Relaxed structures: amorphous W69Hf31

A learned potential made each cell by melting and quenching, and DFT then relaxed it at 0 K.

A cell of the glass, with its volume free (31 Hf and 69 W atoms), relaxed in r2SCAN:
100
Lattice="12.1955 0 0 0 12.1955 0 0 0 12.1955" pbc="T T T"
Hf 2.408 5.201 0.084
W 9.049 10.277 0.136
W 2.532 10.939 0.104
W 10.015 7.818 0.258
Hf 10.729 5.06 0.378
W 4.852 3.271 0.5
W 4.994 6.09 0.51
W 6.433 10.628 0.566
Hf 7.918 6.041 0.985
W 10.264 0.092 1.174
Hf 7.154 1.157 1.387
W 0.315 7.309 1.356
W 4.662 8.877 1.385
Hf 2.359 2.178 1.844
W 11.588 2.312 1.896
W 7.919 8.717 1.923
W 9.225 3.413 2.14
Hf 4.244 11.705 2.189
W 2.982 7.095 2.347
W 1.845 9.615 2.281
W 0.668 11.906 2.342
W 6.639 4.055 2.402
W 3.919 4.63 2.673
Hf 10.821 9.553 2.688
Hf 0.939 4.826 2.862
Hf 10.264 6.433 2.94
Hf 5.877 6.771 3.241
W 8.301 11.177 3.235
W 4.925 2.111 3.267
W 6.017 9.544 3.562
W 10.569 0.378 3.77
W 0.858 7.656 3.942
W 7.663 2.284 4.097
W 2.464 0.307 4.338
W 6.15 12.115 4.299
W 0.547 2.021 4.35
W 8.362 8.381 4.445
W 2.841 3.286 4.632
Hf 10.347 3.312 4.613
Hf 8.245 5.501 4.8
Hf 3.512 9.677 4.754
W 0.509 10.257 4.786
Hf 3.296 6.341 5.172
Hf 5.575 4.319 5.266
W 10.956 7.69 5.442
W 9.895 10.319 5.357
W 8.654 0.542 5.796
W 6.181 7.481 5.92
Hf 4.548 1.269 6.145
Hf 0.621 5.059 6.054
Hf 11.612 0.227 6.418
Hf 6.864 10.353 6.399
W 1.441 8.199 6.476
W 8.105 3.063 6.587
W 1.729 1.917 6.803
W 2.025 11.103 7.007
W 3.234 3.995 7.135
W 11.234 2.931 7.235
W 9.939 5.135 7.163
Hf 8.932 8.102 7.321
W 11.567 9.546 7.335
W 7.461 5.595 7.586
Hf 3.996 8.643 7.579
W 4.902 5.968 7.803
W 9.362 11.012 7.906
W 5.777 3.461 8.03
Hf 6.83 0.828 8.191
W 2.315 6.437 8.202
Hf 11.683 6.867 8.346
W 4.49 11.192 8.303
W 9.701 1.348 8.591
W 6.528 7.971 8.695
W 3.704 1.718 8.802
W 0.093 11.302 9.003
W 8.341 3.439 9.265
Hf 1.279 4.286 9.301
Hf 0.284 1.663 9.439
Hf 1.554 8.965 9.474
W 10.775 4.175 9.716
Hf 7.31 10.467 9.706
W 10.264 8.974 9.908
W 2.516 11.814 9.881
W 3.976 4.438 9.957
W 9.248 6.415 10.056
Hf 6.523 5.41 10.325
W 4.196 7.234 10.28
W 5.982 2.523 10.535
W 4.589 9.741 10.556
W 10.336 11.754 10.629
W 8.04 0.823 10.875
W 0.107 6.889 10.994
Hf 5.001 0.181 11.187
W 2.774 2.211 11.221
Hf 7.039 8.151 11.438
W 10.287 2.188 11.57
W 0.49 3.345 11.881
W 8.093 3.576 11.938
W 0.55 0.57 11.972
W 2.495 8.137 12.09
Hf 12.098 9.896 12.084

A cell of the glass, with its volume free (31 Hf and 69 W atoms), relaxed in r2SCAN:
100
Lattice="12.1834 0 0 0 12.1834 0 0 0 12.1834" pbc="T T T"
W 6.86 11.433 0.236
W 0.79 3.91 0.309
W 10.935 5.57 0.342
W 6.123 8.82 0.31
Hf 9.747 12.15 0.332
W 5.794 6.249 0.448
Hf 7.685 2.066 0.459
Hf 0.255 1.042 0.844
W 1.072 6.911 0.89
Hf 8.685 7.305 1.001
W 3.434 8.339 1.086
W 5.022 1.07 1.192
W 10.364 3.047 1.173
W 2.703 11.905 1.395
Hf 0.576 10.068 1.56
W 8.092 4.711 1.98
W 4.964 10.628 2.05
W 2.652 2.61 2.174
W 9.666 9.869 2.213
W 11.278 7.632 2.342
Hf 3.697 5.396 2.573
W 6.124 3.086 2.696
W 7.153 9.184 2.719
W 0.823 5.109 2.853
Hf 7.525 12.165 2.857
W 10.681 0.235 3.002
W 6.467 6.355 3.092
W 8.876 2.434 3.339
W 11.964 2.754 3.264
W 4.694 8.146 3.424
W 1.22 0.368 3.477
W 10.341 4.989 3.461
Hf 1.824 7.831 3.477
W 2.807 10.323 3.594
Hf 4.181 0.856 3.825
Hf 9.007 7.447 4.198
Hf 11.87 10.054 4.396
W 5.511 10.805 4.643
W 2.197 2.635 4.844
W 4.688 3.782 4.786
W 8.942 10.145 4.807
W 11.899 6.835 4.863
Hf 7.61 4.534 5.029
W 9.515 0.413 5.33
Hf 6.746 1.508 5.285
W 2.508 6.076 5.366
W 0.227 4.196 5.549
W 6.567 8.712 5.477
W 12.085 1.124 5.702
W 9.938 3 5.725
W 3.793 8.768 5.99
Hf 2.315 11.603 6.058
W 10.092 5.703 6.334
Hf 5.316 6.255 6.251
W 1.221 8.682 6.397
W 4.084 1.654 6.664
W 10.601 8.304 6.718
W 10.977 10.775 6.993
W 3.104 4.367 7.127
W 5.007 10.973 7.139
Hf 7.831 10.996 7.23
W 5.86 3.548 7.269
W 8.128 7.767 7.382
W 1.542 2.09 7.581
W 8.21 2.201 7.585
Hf 0.446 6.134 7.583
Hf 10.464 0.91 8.155
Hf 8.12 4.978 8.15
W 5.697 8.348 8.171
W 6.066 0.885 8.295
Hf 11.219 3.804 8.308
Hf 2.976 7.002 8.448
W 0.826 11.608 8.353
W 3.073 9.767 8.656
Hf 0.222 8.835 9.007
W 9.441 9.573 8.98
Hf 3.364 0.207 9.114
W 4.156 2.909 9.321
Hf 10.065 6.741 9.417
W 1.924 4.219 9.597
Hf 5.468 5.514 9.602
W 6.063 10.492 9.768
W 6.959 2.974 9.874
W 8.116 0.181 10.077
Hf 0.424 1.707 10.193
W 11.109 11.354 10.198
W 7.372 7.675 10.345
W 0.421 6.202 10.491
Hf 9.779 2.507 10.58
W 4.54 8.12 10.615
W 5.513 1.021 10.87
W 1.995 8.55 11.13
W 1.376 11.138 11.07
Hf 8.176 4.977 11.346
W 8.566 9.785 11.402
W 4.09 10.884 11.546
Hf 3.136 5.64 11.633
Hf 2.865 1.966 11.662
Hf 11.123 8.66 11.693
W 5.409 3.714 12.105

A cell of the glass, with its volume free (31 Hf and 69 W atoms), relaxed in r2SCAN:
100
Lattice="12.1867 0 0 0 12.1867 0 0 0 12.1867" pbc="T T T"
W 10.21 0.757 0.024
W 4.538 5.147 0.088
Hf 0.46 11.558 0.102
W 7.235 4.469 0.279
W 11.5 7.526 0.331
Hf 1.863 8.623 0.65
W 9.753 10.393 0.701
W 6.609 6.923 0.902
Hf 6.618 9.868 0.9
W 5.27 2.535 1.005
W 0.387 2.704 0.958
W 7.628 0.305 1.646
Hf 1.248 5.65 1.56
Hf 10.405 4.988 1.733
W 3.938 6.863 1.813
W 9.074 7.873 1.778
W 4.691 12.044 1.794
W 3.109 3.586 2.064
W 10.054 2.079 2.252
W 1.965 10.889 2.265
W 2.331 1.205 2.451
W 7.774 3.115 2.468
Hf 11.548 0.01 2.751
Hf 11.503 9.141 2.803
Hf 4.239 9.389 2.799
Hf 5.477 4.947 3.186
W 8.741 10.173 3.23
W 5.732 1.624 3.413
W 0.223 3.313 3.393
W 6.796 7.998 3.388
W 8.308 5.684 3.539
Hf 1.929 7.891 3.69
W 6.256 10.949 3.816
W 2.49 4.972 4.22
Hf 11.691 6.067 4.237
Hf 8.472 0.709 4.408
W 9.799 3.553 4.361
W 3.776 11.975 4.427
W 1.154 11.01 4.635
W 4.491 7.267 4.759
W 3.957 2.643 4.956
W 1.44 1.628 5.096
Hf 9.508 7.836 5.077
W 11.062 1.207 5.202
W 10.605 10.618 5.163
Hf 6.933 3.438 5.378
W 6.901 6.481 5.683
W 0.22 8.6 5.754
Hf 3.239 9.459 6.013
Hf 7.416 9.565 6.004
Hf 5.928 0.585 6.074
W 11.999 3.971 6.097
W 4.56 5.103 6.21
W 9.244 5.125 6.326
W 2.089 6.493 6.25
W 2.318 3.601 6.824
W 2.938 0.527 6.988
W 9.313 2.57 6.985
W 11.428 6.444 7.036
Hf 9.433 11.958 7.312
Hf 0.586 10.93 7.353
W 4.776 2.746 7.624
W 5.401 10.686 7.587
Hf 12.174 1.741 7.765
W 10.588 9.146 7.768
W 6.52 4.751 7.908
Hf 5.321 7.711 7.933
Hf 8.522 7.007 8.293
W 1.423 7.843 8.285
W 1.065 4.799 8.824
W 8.154 9.849 8.791
Hf 7.006 1.035 8.885
Hf 3.192 9.851 8.943
W 10.62 4.325 8.956
W 3.724 5.357 9.091
W 2.613 2.499 9.21
W 4.32 0.414 9.285
W 9.631 1.711 9.534
Hf 11.38 6.975 9.635
W 8.114 3.884 9.708
W 1.686 12.1 9.689
Hf 11.01 11.529 9.803
W 5.872 10.33 10.07
W 0.653 9.399 10.202
W 6.337 5.907 10.282
Hf 5.269 3.128 10.409
Hf 0.162 2.166 10.575
W 10.053 8.984 10.738
W 7.413 8.337 10.813
W 1.856 6.615 10.899
W 8.259 11.464 10.936
Hf 4.443 7.845 11.093
W 2.379 3.962 11.448
W 11.957 4.938 11.413
Hf 9.179 6.218 11.389
W 5.71 0.345 11.616
W 7.737 1.947 11.738
W 9.875 3.394 11.726
W 2.899 1.393 11.849
Hf 3.507 10.777 11.794

A cell of the glass, with its volume free (31 Hf and 69 W atoms), relaxed in r2SCAN:
100
Lattice="12.1784 0 0 0 12.1784 0 0 0 12.1784" pbc="T T T"
W 10.771 6.965 0.122
W 5.942 9.766 0.359
W 4.273 4.588 0.513
W 8.876 4.802 0.539
Hf 7.81 11.703 0.533
W 0.776 8.936 0.749
Hf 4.782 12.158 0.924
W 9.697 1.771 1.096
W 11.454 4.301 1.109
Hf 6.558 2.706 1.15
Hf 3.094 2.037 1.308
Hf 1.648 11.698 1.4
W 8.806 7.495 1.704
W 3.734 9.447 1.729
W 10.935 11.499 1.668
W 1.877 4.288 1.864
W 6.539 5.399 1.935
W 0.772 6.618 2.353
Hf 3.592 6.722 2.428
W 11.048 8.708 2.49
W 12.123 1.915 2.625
Hf 6.35 8.072 2.675
W 7.82 0.952 2.948
W 10.387 6.076 2.972
Hf 8.624 10.234 2.963
W 4.453 3.913 3.087
Hf 9.547 3.391 3.231
W 1.392 9.387 3.293
W 5.925 10.91 3.28
W 5.148 1.329 3.637
W 3.23 11.591 3.61
W 0.07 4.454 3.904
W 10.205 0.633 4.106
Hf 2.327 2.132 4.238
W 6.807 3.332 4.237
W 7.956 5.821 4.213
W 4.208 9.125 4.303
W 0.652 12.098 4.254
W 2.561 4.941 4.619
W 9.313 8.136 4.71
W 11.06 10.189 4.72
Hf 5.2 6.299 4.97
W 2.545 7.416 5.184
Hf 12.002 7.404 5.157
Hf 7.801 12.02 5.433
Hf 6.744 9.02 5.538
W 10.349 5.045 5.664
Hf 11.917 2.327 5.775
W 8.935 2.711 5.82
Hf 1.791 10.146 5.999
Hf 4.663 11.753 5.953
Hf 4.352 3.066 6.051
W 6.729 4.756 6.513
W 0.941 5.147 6.619
W 11.471 11.778 6.803
W 4.451 8.544 7.041
W 6.695 1.836 7.08
Hf 8.727 6.806 7.114
W 1.986 0.547 7.234
Hf 8.845 9.98 7.295
W 11.381 9.022 7.425
W 3.648 5.696 7.451
W 1.617 7.907 7.635
W 6.519 11.439 8.034
W 11.327 6.477 8.106
Hf 9.202 0.913 8.179
Hf 10.978 3.765 8.2
W 4.531 1.129 8.47
Hf 2.353 3.093 8.474
W 8.124 3.875 8.492
W 3.65 10.633 8.469
W 5.437 3.682 8.636
W 1.112 10.68 8.8
Hf 6.237 6.501 8.87
Hf 12.041 1.207 9.332
W 1.412 5.703 9.279
W 10.667 10.74 9.339
W 3.461 7.704 9.429
W 9.578 8.255 9.545
W 5.84 9.166 9.678
W 9.308 5.665 10.054
W 8.02 10.693 10.119
Hf 7.138 1.582 10.241
W 3.884 5.126 10.166
Hf 0.247 8.275 10.241
Hf 2.491 0.57 10.518
W 5.283 11.602 10.511
W 9.565 3.055 10.687
W 11.703 4.663 10.777
W 4.51 2.511 10.905
W 6.654 4.606 11.084
W 9.931 0.342 11.173
W 1.91 3.568 11.321
Hf 3.006 9.791 11.253
W 0.196 11.124 11.35
Hf 7.701 7.689 11.453
W 2.048 6.561 11.938
Hf 4.935 7.241 11.862
W 10.087 9.628 11.961
W 0.063 1.763 12.16

A cell of the glass, with its volume free (31 Hf and 69 W atoms), relaxed in r2SCAN:
100
Lattice="12.1791 0 0 0 12.1791 0 0 0 12.1791" pbc="T T T"
W 5.646 3.428 0.036
Hf 7.132 11.589 0.124
W 12.121 2.083 0.391
W 2.754 2.812 0.41
W 8.617 6.832 0.388
W 10.345 11.19 0.626
Hf 10.619 4.56 0.74
Hf 0.694 6.996 1.022
Hf 4.661 1.064 1.298
Hf 3.251 5.449 1.257
W 7.424 1.979 1.404
W 10.554 8.333 1.35
W 5.194 9.591 1.537
Hf 8.032 9.371 1.734
W 5.956 6.974 1.844
W 0.517 10.228 1.79
Hf 7.87 4.653 2.043
W 3.262 11.076 2.114
W 0.626 3.896 2.259
W 8.788 0.099 2.467
W 1.888 1.091 2.481
W 11.559 0.472 2.603
W 2.947 8.318 2.649
W 5.23 3.713 2.667
W 10.787 6.039 3.11
W 6.239 11.735 3.07
Hf 10.109 2.736 3.31
W 8.461 7.248 3.495
W 2.861 3.391 3.61
W 0.289 8.317 3.664
Hf 10.388 10.144 3.723
W 1.279 5.913 3.751
W 3.943 5.894 3.916
W 5.661 7.898 4.237
Hf 7.201 2.411 4.341
W 6.574 5.419 4.38
W 7.417 9.896 4.427
Hf 1.328 11.018 4.431
Hf 4.253 10.157 4.516
Hf 3.974 0.897 4.668
Hf 0.683 2.038 4.917
W 9.055 4.876 4.982
W 8.726 0.174 5.082
W 4.846 3.581 5.515
W 11.64 4.587 5.51
W 10.577 7.164 5.529
Hf 2.531 7.874 5.598
W 11.127 12.107 5.868
Hf 2.244 4.805 6.231
W 12.004 9.366 6.163
W 9.528 2.471 6.317
W 9.194 9.805 6.331
Hf 6.252 11.488 6.258
W 4.943 6.2 6.394
Hf 7.836 7.126 6.545
W 7.243 4.386 6.939
W 2.692 10.16 6.986
W 2.949 2.164 7.082
Hf 5.389 8.863 7.124
W 1.126 0.241 7.248
W 0.29 6.622 7.357
Hf 6.37 1.828 7.553
W 11.841 2.496 7.637
W 8.75 12.148 7.744
Hf 9.966 5.013 7.959
W 4.398 4.067 8.063
W 3.839 12.039 8.121
W 10.259 7.971 8.213
W 3.171 6.778 8.289
Hf 11.089 10.678 8.41
W 1.083 8.756 8.65
W 8.131 9.36 8.652
W 1.02 4.644 8.787
W 9.144 2.249 8.979
W 5.732 6.627 8.996
Hf 6.302 11.392 9.319
W 3.9 9.115 9.508
W 6.573 4.05 9.558
W 1.744 11.108 9.623
W 8.255 6.672 9.678
Hf 1.705 2.097 9.779
W 11.539 0.674 10.186
Hf 4.507 1.662 10.153
W 11.172 3.397 10.245
W 9.225 11.702 10.325
Hf 3.728 4.725 10.536
Hf 11.079 6.455 10.537
W 1.751 6.837 10.513
W 7.213 1.724 10.703
W 8.672 4.324 11.042
W 9.253 9.039 11.122
Hf 11.891 9.683 11.099
Hf 6.548 8.71 11.178
W 4.377 10.931 11.248
W 0.985 4.499 11.614
W 4.166 7.48 11.575
W 6.269 5.856 11.679
Hf 2.364 9.308 12.04
Hf 1.749 0.042 12.083
W 9.54 1.734 12.082

A cell of the glass, with its volume free (31 Hf and 69 W atoms), relaxed in r2SCAN:
100
Lattice="12.1996 0 0 0 12.1996 0 0 0 12.1996" pbc="T T T"
W 9.647 10.515 0.033
W 5.82 12.179 0.127
Hf 3.958 2.75 0.28
W 11.208 2.608 0.432
W 1.125 4.281 0.54
W 3.346 5.68 0.511
W 11.81 9.119 0.809
W 4.254 9.991 0.773
Hf 5.691 7.192 0.895
W 2.454 8.276 1.109
W 8.107 5.726 1.314
W 10.638 4.986 1.438
W 8.805 2.761 1.707
W 0.815 6.408 1.841
Hf 8.34 8.61 1.791
W 10.742 0.365 1.987
Hf 1.51 1.669 1.968
Hf 1.299 10.908 2.019
W 4.119 0.06 2.114
Hf 7.905 11.589 2.095
Hf 5.664 4.46 2.247
W 6.415 1.742 2.334
W 2.625 4.362 2.728
W 10.637 7.384 2.654
W 5.863 9.468 2.883
W 11.327 2.987 3.105
W 3.734 6.976 3.153
W 10.672 10.175 3.265
W 0.924 8.343 3.513
W 4.109 2.328 3.564
W 6.485 6.895 3.574
W 3.373 9.649 3.562
Hf 8.742 4.496 3.901
W 11.954 0.638 4.227
W 2.562 0.227 4.278
W 11.461 5.509 4.306
Hf 8.952 1.384 4.391
W 8.837 7.21 4.52
Hf 5.713 11.982 4.543
W 1.759 6.066 4.635
Hf 7.998 9.828 4.714
W 6.307 2.869 5.049
Hf 1.604 3.083 5.03
W 0.806 10.298 5.098
Hf 4.323 4.967 5.221
W 10.213 11.298 5.563
W 11.008 3.299 5.737
Hf 5.499 8.446 5.849
Hf 11.282 8.126 5.85
W 6.958 5.733 5.995
Hf 3.405 10.696 6.137
W 2.549 7.868 6.27
Hf 4.063 1.579 6.537
W 9.756 5.766 6.482
Hf 1.024 0.327 6.649
W 8.387 3.358 6.607
Hf 7.188 0.923 7.021
Hf 0.446 5.52 7.132
Hf 10.295 1.173 7.422
W 8.174 7.782 7.54
W 8.171 10.51 7.501
W 5.711 3.549 7.746
W 3.091 4.534 7.671
W 10.833 10.181 7.83
W 5.575 11.174 7.768
W 1.173 9.73 7.916
Hf 5.032 6.472 8.125
Hf 0.766 2.858 8.173
W 10.303 4.037 8.409
W 3.751 9.107 8.372
W 7.806 5.288 8.576
W 3.101 11.798 8.736
W 1.703 7.314 8.935
Hf 10.683 6.974 9.005
W 6.361 8.934 9.018
W 3.12 2.252 9.339
Hf 7.98 2.383 9.378
Hf 0.495 12.137 9.428
W 5.366 1.28 9.67
W 9.88 11.778 9.766
W 8.957 9.194 9.938
W 7.307 11.588 10.019
W 10.858 2.07 10.093
W 2.494 4.867 10.18
W 11.614 9.429 10.355
W 4.744 10.587 10.387
W 11.931 4.702 10.496
W 7.428 7.037 10.553
Hf 5.639 4.66 10.698
Hf 4.053 7.624 10.776
W 1.963 9.724 10.863
W 1.2 2.314 11.088
Hf 9.038 4.397 11.178
W 0.962 6.983 11.376
Hf 2.842 0.118 11.698
W 6.791 9.484 11.8
W 9.071 1.031 11.902
Hf 10.134 7.222 11.903
W 6.85 2.359 11.973
W 11.93 12.092 11.961
